Relaxed structures: P6/mmm NdGa2(0001) on C2/m Lu2Si2O7(010)

6 cells of NdGa2(0001) on 3 of Lu2Si2O7(010), with [1-100] along [101]; the film is strained by +3.7% and −4.3% in the plane and +1.0% along its normal. The learned potential PET-MAD placed the film on the substrate, for up to three pairs of terminations. DFT then relaxed up to 6 Å on each side of the interface, with the rest of the substrate held and the rest of the film rigid, and the same atoms of each slab alone.

The interface (36 Ga, 30 Lu, 18 Nd, 105 O and 30 Si atoms), relaxed in r2SCAN+rVV10:
219
Lattice="3.2907 6.5516 0 -10.8074 6.5516 0 0 0 48" pbc="T T F"
O 0.819 1.763 7.245
Lu -0.708 3.27 7.24
O -6.919 4.79 7.244
O -2.22 4.79 7.244
O -5.289 8.315 7.245
O -0.59 8.315 7.245
Lu -6.816 9.822 7.24
Lu -2.116 9.822 7.24
O -8.328 11.341 7.244
Si -7.71 5.116 8.604
Si -3.011 5.116 8.604
Si 1.688 5.116 8.604
O -8.457 6.55 8.629
O -3.758 6.55 8.629
O 0.942 6.55 8.629
Si -9.203 7.983 8.606
Si -4.504 7.983 8.606
Si 0.195 7.983 8.606
O -1.823 2.465 8.771
O -4.284 4.083 8.766
O 0.416 4.083 8.766
O -7.931 9.016 8.771
O -3.231 9.016 8.771
O -5.692 10.635 8.766
O 0.686 1.53 9.973
O -6.794 5.016 9.973
O -2.095 5.016 9.973
O -5.421 8.082 9.973
O -0.722 8.082 9.973
O -8.203 11.568 9.973
Lu -5.401 3.276 10.454
Lu -0.701 3.276 10.454
Lu -6.809 9.828 10.454
Lu -6.11 6.551 11.36
Lu -1.411 6.551 11.36
Lu 3.289 6.551 11.36
O -1.407 1.713 11.778
O -4.701 4.839 11.779
O -0.002 4.839 11.779
O -7.516 8.264 11.778
O -2.816 8.264 11.778
O -6.11 11.391 11.779
Si -2.326 1.823 13.113
O -3.054 3.276 13.113
O 1.645 3.276 13.113
Si -3.782 4.728 13.113
Si 0.917 4.728 13.113
O -7.274 5.811 13.113
O -2.574 5.811 13.113
O 2.125 5.811 13.113
O -9.642 7.293 13.113
O -4.942 7.293 13.113
O -0.243 7.293 13.113
Si -8.434 8.375 13.113
Si -3.735 8.375 13.113
O -4.463 9.827 13.113
Si -5.191 11.28 13.113
O -1.399 1.722 14.452
O -4.709 4.83 14.452
O -0.01 4.83 14.452
O -7.507 8.273 14.452
O -2.808 8.273 14.452
O -6.118 11.382 14.452
Lu 0 0 14.797
Lu -6.108 6.552 14.797
Lu -1.409 6.552 14.797
Lu -5.404 3.276 15.797
Lu -0.704 3.276 15.797
Lu -6.812 9.827 15.797
O 0.695 1.554 16.142
O -6.803 4.997 16.142
O -2.103 4.997 16.142
O -5.413 8.106 16.142
O -0.714 8.106 16.142
O -8.211 11.549 16.142
O -1.87 2.535 17.481
O -4.238 4.017 17.481
O 0.461 4.017 17.481
Si -7.73 5.099 17.481
Si -3.031 5.099 17.481
Si 1.669 5.099 17.481
O -8.458 6.552 17.481
O -3.758 6.552 17.481
O 0.941 6.552 17.481
Si -9.185 8.004 17.481
Si -4.486 8.004 17.481
Si 0.213 8.004 17.481
O -7.978 9.086 17.481
O -3.279 9.086 17.481
O -5.647 10.568 17.481
O 0.695 1.554 18.82
O -6.803 4.997 18.82
O -2.103 4.997 18.82
O -5.413 8.106 18.82
O -0.714 8.106 18.82
O -8.211 11.549 18.82
Lu -5.404 3.276 19.164
Lu -0.704 3.276 19.164
Lu -6.812 9.827 19.164
Lu 0 0 20.165
Lu -6.108 6.552 20.165
Lu -1.409 6.552 20.165
O -1.399 1.722 20.509
O -4.709 4.83 20.509
O -0.01 4.83 20.509
O -7.507 8.273 20.509
O -2.808 8.273 20.509
O -6.118 11.382 20.509
Si -2.326 1.823 21.848
O -3.054 3.276 21.848
O 1.645 3.276 21.848
Si -3.782 4.728 21.848
Si 0.917 4.728 21.848
O -7.274 5.811 21.848
O -2.574 5.811 21.848
O 2.125 5.811 21.848
O -9.642 7.293 21.848
O -4.942 7.293 21.848
O -0.243 7.293 21.848
Si -8.434 8.375 21.848
Si -3.735 8.375 21.848
O -4.463 9.827 21.848
Si -5.191 11.28 21.848
O -1.391 1.742 23.192
O -0.023 4.81 23.192
O -4.687 4.875 23.178
O -7.529 8.246 23.182
O -2.77 8.258 23.158
O -6.155 11.391 23.167
Lu -6.116 6.556 23.519
Lu 0.012 0.044 23.563
Lu -1.427 6.506 23.555
Lu -5.237 3.256 24.451
Lu -6.984 9.856 24.485
Lu -0.716 3.281 24.583
O -6.699 5.031 24.901
O 0.703 1.623 24.969
O -2.157 4.951 24.973
O 2.538 5.135 24.997
O -0.676 7.968 24.971
O -5.583 8.055 24.961
O -3.235 8.963 25.817
O -5.693 10.647 25.902
Si -7.783 5.157 26.088
Si -4.455 7.955 26.1
O -1.909 2.477 26.244
O -3.849 6.472 26.231
O -8.451 6.619 26.166
O -4.356 3.967 26.297
O 0.459 4.068 26.273
Si -3.114 5.023 26.319
Si -9.156 8.079 26.317
O -7.91 9.13 26.306
Si 1.703 5.126 26.416
Si 0.148 7.968 26.388
O 0.911 6.543 26.685
O -7.229 4.766 27.568
O -4.841 8.462 27.608
O 0.777 1.684 27.694
O -2.252 4.861 27.697
O -0.844 8.198 27.676
Lu -2.598 9.642 27.7
O -8.098 11.462 27.697
Lu -6.428 9.965 27.769
Lu -0.75 3.262 27.866
Nd -0.836 6.221 29.365
Nd -0.375 0.275 29.454
Nd -3.76 3.273 29.812
Nd -7.634 5.699 29.755
Nd -4.402 7.405 29.768
Nd -8.648 9.783 29.918
Ga -1.281 3.316 31.137
Ga -5.744 9.836 31.077
Ga -3.183 9.783 31.224
Ga -2.816 5.427 31.672
Ga 1.511 5.441 31.709
Ga -9.061 7.538 31.75
Ga 0.595 7.767 31.749
Ga -5.323 5.358 31.842
Ga -1.893 7.73 31.833
Ga -6.581 7.626 31.953
Ga -6.829 11.867 32.02
Ga 0.653 3.199 32.522
Nd -0.504 0.945 33.949
Nd -4.03 3.264 33.886
Nd -7.674 5.431 33.914
Nd -0.659 5.521 33.93
Nd -4.187 7.55 33.936
Nd -7.716 9.708 33.969
Ga -1.723 3.226 36.054
Ga 0.663 3.212 36.056
Ga -5.325 5.409 36.054
Ga -2.939 5.396 36.056
Ga 1.724 5.409 36.054
Ga -8.928 7.593 36.054
Ga -6.542 7.58 36.056
Ga -1.879 7.593 36.054
Ga 0.507 7.58 36.056
Ga -5.481 9.777 36.054
Ga -3.095 9.764 36.056
Ga -6.698 11.948 36.056
Nd -0.446 1.034 38.299
Nd -4.048 3.218 38.299
Nd -7.651 5.402 38.299
Nd -0.602 5.402 38.299
Nd -4.204 7.585 38.299
Nd -7.807 9.769 38.299
Ga -1.729 3.22 40.303
Ga 0.672 3.194 40.299
Ga -5.331 5.404 40.303
Ga -2.93 5.378 40.299
Ga 1.718 5.404 40.303
Ga -8.934 7.588 40.303
Ga -6.532 7.562 40.299
Ga -1.885 7.588 40.303
Ga 0.517 7.562 40.299
Ga -3.086 9.746 40.299
Ga -5.487 9.772 40.303
Ga -6.688 11.93 40.299

The strained slab of P6/mmm NdGa2(0001) alone (36 Ga and 18 Nd atoms), relaxed in r2SCAN+rVV10:
54
Lattice="3.2907 6.5516 0 -10.8074 6.5516 0 0 0 24" pbc="T T F"
Nd -0.562 1.066 6.831
Nd -4.164 3.248 6.831
Nd -7.767 5.434 6.831
Nd -0.717 5.436 6.831
Nd -4.32 7.62 6.831
Nd -7.922 9.803 6.831
Ga 0.523 3.252 8.668
Ga -3.08 5.436 8.666
Ga -6.682 7.62 8.668
Ga 0.367 7.62 8.67
Ga -3.236 9.804 8.668
Ga -6.838 11.988 8.669
Ga -1.875 3.275 8.969
Ga -5.478 5.459 8.97
Ga 1.571 5.458 8.969
Ga -9.081 7.642 8.97
Ga -2.032 7.642 8.968
Ga -5.634 9.826 8.969
Nd -0.631 1.084 11.03
Nd -4.233 3.267 11.031
Nd -7.835 5.451 11.031
Nd -0.787 5.452 11.03
Nd -4.388 7.635 11.031
Nd -7.992 9.819 11.031
Ga -1.897 3.277 13.154
Ga 0.489 3.263 13.156
Ga -3.114 5.447 13.156
Ga -5.499 5.461 13.154
Ga 1.55 5.461 13.154
Ga -9.102 7.645 13.154
Ga -6.716 7.631 13.156
Ga -2.053 7.645 13.154
Ga 0.333 7.631 13.156
Ga -5.655 9.829 13.154
Ga -3.269 9.815 13.156
Ga -6.872 11.999 13.156
Nd -0.62 1.085 15.399
Nd -4.222 3.269 15.399
Nd -7.825 5.453 15.399
Nd -0.776 5.453 15.399
Nd -4.378 7.637 15.399
Nd -7.981 9.821 15.399
Ga 0.498 3.246 17.399
Ga -1.903 3.272 17.403
Ga -3.104 5.43 17.399
Ga -5.506 5.456 17.403
Ga 1.544 5.456 17.403
Ga -9.108 7.639 17.403
Ga -6.707 7.613 17.399
Ga -2.059 7.639 17.403
Ga 0.342 7.613 17.399
Ga -5.661 9.823 17.403
Ga -3.26 9.797 17.399
Ga -6.863 11.981 17.399

The interface (36 Ga, 30 Lu, 18 Nd, 105 O and 30 Si atoms), relaxed in r2SCAN+rVV10:
219
Lattice="3.2907 6.5516 0 -10.8074 6.5516 0 0 0 48" pbc="T T F"
O 0.819 1.763 7.129
Lu -0.708 3.27 7.123
O -6.919 4.79 7.128
O -2.22 4.79 7.128
O -5.289 8.315 7.129
O -0.59 8.315 7.129
Lu -6.816 9.822 7.123
Lu -2.116 9.822 7.123
O -8.328 11.341 7.128
Si -7.71 5.116 8.487
Si -3.011 5.116 8.487
Si 1.688 5.116 8.487
O -8.457 6.55 8.512
O -3.758 6.55 8.512
O 0.942 6.55 8.512
Si -9.203 7.983 8.489
Si -4.504 7.983 8.489
Si 0.195 7.983 8.489
O -4.284 4.083 8.65
O 0.416 4.083 8.65
O -5.692 10.635 8.65
O -1.823 2.465 8.655
O -7.931 9.016 8.655
O -3.231 9.016 8.655
O 0.686 1.53 9.856
O -6.794 5.016 9.856
O -2.095 5.016 9.856
O -5.421 8.082 9.856
O -0.722 8.082 9.856
O -8.203 11.568 9.856
Lu -5.401 3.276 10.337
Lu -0.701 3.276 10.337
Lu -6.809 9.828 10.337
Lu -6.11 6.551 11.244
Lu -1.411 6.551 11.244
Lu 3.289 6.551 11.244
O -1.407 1.713 11.662
O -4.701 4.839 11.662
O -0.002 4.839 11.662
O -7.516 8.264 11.662
O -2.816 8.264 11.662
O -6.11 11.391 11.662
Si -2.326 1.823 12.997
O -3.054 3.276 12.997
O 1.645 3.276 12.997
Si -3.782 4.728 12.997
Si 0.917 4.728 12.997
O -7.274 5.811 12.997
O -2.574 5.811 12.997
O 2.125 5.811 12.997
O -9.642 7.293 12.997
O -4.942 7.293 12.997
O -0.243 7.293 12.997
Si -8.434 8.375 12.997
Si -3.735 8.375 12.997
O -4.463 9.827 12.997
Si -5.191 11.28 12.997
O -1.399 1.722 14.336
O -4.709 4.83 14.336
O -0.01 4.83 14.336
O -7.507 8.273 14.336
O -2.808 8.273 14.336
O -6.118 11.382 14.336
Lu 0 0 14.68
Lu -6.108 6.552 14.68
Lu -1.409 6.552 14.68
Lu -5.404 3.276 15.68
Lu -0.704 3.276 15.68
Lu -6.812 9.827 15.68
O 0.695 1.554 16.025
O -6.803 4.997 16.025
O -2.103 4.997 16.025
O -5.413 8.106 16.025
O -0.714 8.106 16.025
O -8.211 11.549 16.025
O -1.87 2.535 17.364
O -4.238 4.017 17.364
O 0.461 4.017 17.364
Si -7.73 5.099 17.364
Si -3.031 5.099 17.364
Si 1.669 5.099 17.364
O -8.458 6.552 17.364
O -3.758 6.552 17.364
O 0.941 6.552 17.364
Si -9.185 8.004 17.364
Si -4.486 8.004 17.364
Si 0.213 8.004 17.364
O -7.978 9.086 17.364
O -3.279 9.086 17.364
O -5.647 10.568 17.364
O 0.695 1.554 18.703
O -6.803 4.997 18.703
O -2.103 4.997 18.703
O -5.413 8.106 18.703
O -0.714 8.106 18.703
O -8.211 11.549 18.703
Lu -5.404 3.276 19.048
Lu -0.704 3.276 19.048
Lu -6.812 9.827 19.048
Lu 0 0 20.048
Lu -6.108 6.552 20.048
Lu -1.409 6.552 20.048
O -1.399 1.722 20.393
O -4.709 4.83 20.393
O -0.01 4.83 20.393
O -7.507 8.273 20.393
O -2.808 8.273 20.393
O -6.118 11.382 20.393
Si -2.326 1.823 21.732
O -3.054 3.276 21.732
O 1.645 3.276 21.732
Si -3.782 4.728 21.732
Si 0.917 4.728 21.732
O -7.274 5.811 21.732
O -2.574 5.811 21.732
O 2.125 5.811 21.732
O -9.642 7.293 21.732
O -4.942 7.293 21.732
O -0.243 7.293 21.732
Si -8.434 8.375 21.732
Si -3.735 8.375 21.732
O -4.463 9.827 21.732
Si -5.191 11.28 21.732
O -1.372 1.736 23.056
O -4.713 4.839 23.065
O -0.037 4.815 23.056
O -7.503 8.264 23.064
O -2.828 8.264 23.076
O -6.098 11.391 23.076
Lu 3.27 6.541 23.433
Lu -6.108 6.552 23.424
Lu -1.388 6.562 23.433
Lu -5.415 3.29 24.378
Lu -0.705 3.276 24.426
Lu -6.802 9.814 24.377
O -0.675 8.238 24.629
O -8.252 11.417 24.629
O 0.688 1.479 24.872
O -6.73 5.046 24.853
O -2.097 5.074 24.874
O -5.487 8.057 24.854
O 0.94 6.552 25.611
Si 1.65 5.134 25.974
Si 0.231 7.969 25.974
O -3.309 9.003 26.042
O -5.617 10.652 26.041
O -1.821 2.485 26.111
O -4.231 4.017 26.099
O 0.412 4.067 26.111
O -7.985 9.087 26.099
Si -7.641 5.12 26.201
Si -3.055 5.142 26.2
Si -9.161 7.962 26.198
Si -4.576 7.983 26.203
O -3.874 6.53 26.304
O -8.343 6.573 26.301
O 2.566 5.118 27.279
O -0.685 7.986 27.279
O -6.748 4.797 27.541
O -5.47 8.307 27.542
O 0.751 1.628 27.556
O -2.161 4.924 27.558
Lu -2.012 9.545 27.592
Lu -6.914 10.111 27.592
Lu -0.705 3.276 27.73
Ga -6.669 5.388 29.449
Ga -2.046 5.533 29.49
Ga -10.182 7.567 29.483
Ga -5.56 7.714 29.451
Ga 0.41 5.441 29.945
Ga 1.458 7.661 29.927
Ga -3.178 7.725 30.044
Ga -5.759 11.928 30.044
Ga -3.043 3.255 30.136
Ga 1.623 3.295 30.131
Ga -5.41 3.314 30.382
Ga -6.819 9.787 30.381
Nd -4.291 5.565 31.846
Nd -7.939 7.538 31.848
Nd -0.71 3.277 31.905
Nd 2.707 5.541 31.962
Nd -0.835 7.56 31.959
Nd -4.469 9.827 31.999
Ga -3.042 3.268 34.087
Ga 1.621 3.282 34.084
Ga -6.645 5.452 34.087
Ga -1.982 5.466 34.084
Ga 0.404 5.452 34.087
Ga -10.247 7.636 34.087
Ga -5.584 7.65 34.084
Ga -3.198 7.636 34.087
Ga 1.465 7.65 34.084
Ga -6.801 9.82 34.087
Ga -2.138 9.834 34.084
Ga -5.74 12.017 34.084
Nd -0.705 3.276 36.321
Nd -4.307 5.46 36.321
Nd 2.742 5.46 36.321
Nd -7.91 7.644 36.321
Nd -0.861 7.644 36.321
Nd -4.463 9.828 36.321
Ga -3.036 3.263 38.652
Ga 1.617 3.283 38.661
Ga -6.639 5.447 38.652
Ga 0.41 5.447 38.652
Ga -1.985 5.467 38.661
Ga -10.241 7.631 38.652
Ga -3.192 7.631 38.652
Ga -5.588 7.65 38.661
Ga 1.462 7.65 38.661
Ga -6.795 9.815 38.652
Ga -2.141 9.834 38.661
Ga -5.744 12.018 38.661
Nd -0.713 3.279 40.652
Nd -4.315 5.463 40.652
Nd 2.734 5.463 40.652
Nd -7.918 7.647 40.652
Nd -0.869 7.647 40.652
Nd -4.471 9.831 40.652

The strained slab of P6/mmm NdGa2(0001) alone (36 Ga and 18 Nd atoms), relaxed in r2SCAN+rVV10:
54
Lattice="3.2907 6.5516 0 -10.8074 6.5516 0 0 0 24" pbc="T T F"
Ga -3.05 3.268 6.758
Ga 1.622 3.288 6.757
Ga -6.653 5.451 6.758
Ga -1.98 5.472 6.757
Ga 0.396 5.451 6.758
Ga -10.255 7.635 6.758
Ga -3.206 7.635 6.758
Ga -5.583 7.656 6.757
Ga 1.466 7.656 6.757
Ga -6.809 9.819 6.758
Ga -2.136 9.84 6.757
Ga -5.739 12.024 6.757
Nd -0.714 3.278 8.645
Nd -4.316 5.462 8.645
Nd 2.733 5.462 8.645
Nd -7.919 7.646 8.645
Nd -0.87 7.646 8.645
Nd -4.472 9.83 8.645
Ga -3.047 3.272 10.836
Ga 1.617 3.286 10.834
Ga -6.649 5.456 10.836
Ga -1.986 5.469 10.834
Ga 0.4 5.456 10.836
Ga -10.252 7.64 10.836
Ga -3.203 7.64 10.836
Ga -5.588 7.653 10.834
Ga 1.461 7.653 10.834
Ga -6.805 9.824 10.836
Ga -2.142 9.837 10.834
Ga -5.744 12.021 10.834
Nd -0.709 3.28 13.07
Nd -4.311 5.464 13.07
Nd 2.738 5.464 13.07
Nd -7.914 7.648 13.07
Nd -0.865 7.648 13.07
Nd -4.467 9.832 13.07
Ga -3.041 3.267 15.402
Ga 1.613 3.286 15.411
Ga -6.643 5.451 15.402
Ga -1.989 5.47 15.411
Ga 0.406 5.451 15.402
Ga -10.245 7.634 15.402
Ga -3.196 7.634 15.402
Ga -5.592 7.654 15.411
Ga 1.457 7.654 15.411
Ga -6.799 9.818 15.402
Ga -2.145 9.838 15.411
Ga -5.748 12.022 15.411
Nd -0.717 3.283 17.401
Nd -4.32 5.467 17.401
Nd 2.729 5.467 17.401
Nd -7.922 7.651 17.401
Nd -0.873 7.651 17.401
Nd -4.476 9.835 17.401
